Relaxed surfaces of Cd5TeS4 (I-4m2)

Miller indices refer to the conventional cell with roughly a = 4.3 Å, c = 30.2 Å. A slab's termination, or an adsorbate's site, needn't be the most stable one. Unless it was free, the lattice is the bulk crystal's, which may come from another functional.

A (1 1 10) slab (25 Cd, 20 S and 5 Te atoms), relaxed in r2SCAN+rVV10:
50
Lattice="6.0188 0 0 0 21.0841 0 0 0 23.2518" pbc="T T F"
Te 4.41 6.39 6.76
S 4.446 1.706 7.176
S 4.591 10.511 7.383
S 4.545 14.636 7.443
S 4.493 18.724 7.492
Cd 5.396 3.949 7.552
Cd 5.883 8.447 7.833
Cd 5.755 12.58 8.013
Cd 5.692 20.821 7.975
Cd 5.737 16.69 8.08
Te 1.575 4.139 9.244
Cd 3.012 1.745 9.257
Cd 3.248 6.413 9.319
S 1.668 8.419 9.537
Cd 3.182 10.476 9.465
Cd 3.15 14.595 9.539
S 1.664 12.526 9.591
Cd 3.124 18.708 9.602
S 1.578 20.749 9.576
S 1.632 16.643 9.67
S 4.591 6.332 11.516
Cd 0.107 8.383 11.548
Te 4.532 1.951 11.626
Cd 0.095 4.266 11.59
S 4.626 10.445 11.597
Cd 0.14 12.493 11.626
S 4.626 14.542 11.655
Cd 0.107 16.604 11.704
S 4.591 18.654 11.735
Cd 0.095 20.72 11.662
S 1.632 8.343 13.582
S 1.578 4.237 13.676
Cd 3.124 6.278 13.65
Cd 3.15 10.392 13.713
S 1.664 12.46 13.66
S 1.668 16.568 13.715
Cd 3.182 14.511 13.787
Cd 3.248 18.574 13.933
Cd 3.012 2.158 13.994
Te 1.575 20.848 14.008
Cd 5.737 8.296 15.172
Cd 5.755 12.407 15.238
Cd 5.692 4.165 15.277
Cd 5.883 16.539 15.419
Cd 5.396 21.037 15.7
S 4.493 6.263 15.76
S 4.545 10.35 15.808
S 4.591 14.475 15.868
S 4.446 2.197 16.076
Te 4.41 18.596 16.492

A (100) slab (25 Cd, 20 S and 5 Te atoms), relaxed in r2SCAN+rVV10:
50
Lattice="4.2559 0 0 0 29.5382 0 0 0 22.8918" pbc="T T F"
Te 0 22.172 6.685
S 0 10.736 7.068
S 0 16.204 7.122
S 0 28.136 7.134
S 0 4.109 7.168
Cd 2.128 9.564 7.509
Cd 2.128 3.001 7.734
Cd 2.128 15.092 7.698
Cd 2.128 20.806 7.721
Cd 2.128 27.016 7.696
Cd 0 23.673 9.034
Cd 0 5.536 9.246
Te 2.128 7.349 9.172
Cd 0 11.868 9.327
Cd 0 17.533 9.258
S 2.128 25.089 9.279
S 2.128 13.274 9.405
S 2.128 18.943 9.354
Cd 0 29.331 9.357
S 2.128 1.198 9.45
Cd 2.128 2.758 11.446
S 0 4.195 11.446
Cd 2.128 8.987 11.446
S 0 10.433 11.446
Cd 2.128 14.771 11.446
S 0 16.187 11.446
Cd 2.128 20.373 11.446
Te 0 22.163 11.446
Cd 2.128 26.416 11.446
S 0 27.851 11.446
S 2.128 1.198 13.442
S 2.128 13.274 13.487
S 2.128 18.943 13.537
Cd 0 29.331 13.535
Cd 0 5.536 13.646
Cd 0 11.868 13.565
Cd 0 17.533 13.634
S 2.128 25.089 13.613
Te 2.128 7.349 13.72
Cd 0 23.673 13.858
Cd 2.128 3.001 15.158
Cd 2.128 15.092 15.194
Cd 2.128 20.806 15.171
Cd 2.128 27.016 15.196
Cd 2.128 9.564 15.383
S 0 4.109 15.724
S 0 10.736 15.824
S 0 16.204 15.77
S 0 28.136 15.758
Te 0 22.172 16.207

A (101) slab (15 Cd, 12 S and 3 Te atoms), relaxed in r2SCAN+rVV10 with the first 10 atoms held:
30
Lattice="4.2559 0 0 -2.128 14.9216 0 0 0 26.3069" pbc="T T F"
Cd 2.128 8.165 11.402
S 0 9.563 11.604
Cd 2.128 13.708 12.201
S 2.128 0.167 12.4
Cd 0 4.329 13
Te 2.128 6.095 13.254
Cd 0 10.644 13.91
S 2.128 12.024 14.108
Cd 2.128 1.243 14.705
S 0 2.628 14.904
S 0 10.52 7.264
Cd 2.128 9.363 7.551
S 2.128 0.909 8.065
Cd 2.128 14.647 8.466
Te 2.128 6.84 8.758
Cd 0 5.316 9.566
Cd 0 11.257 9.721
S 2.128 12.616 9.908
Cd 2.128 1.764 10.442
S 0 3.182 10.706
S 0 8.802 15.638
Cd 2.128 7.35 15.87
Cd 2.128 13.031 16.513
S 0 14.394 16.496
Cd 0 3.917 17.253
Cd 0 10.344 17.606
Te 2.128 5.582 17.916
Cd 2.128 1.139 18.396
S 2.128 11.342 18.362
S 0 2.101 19.071
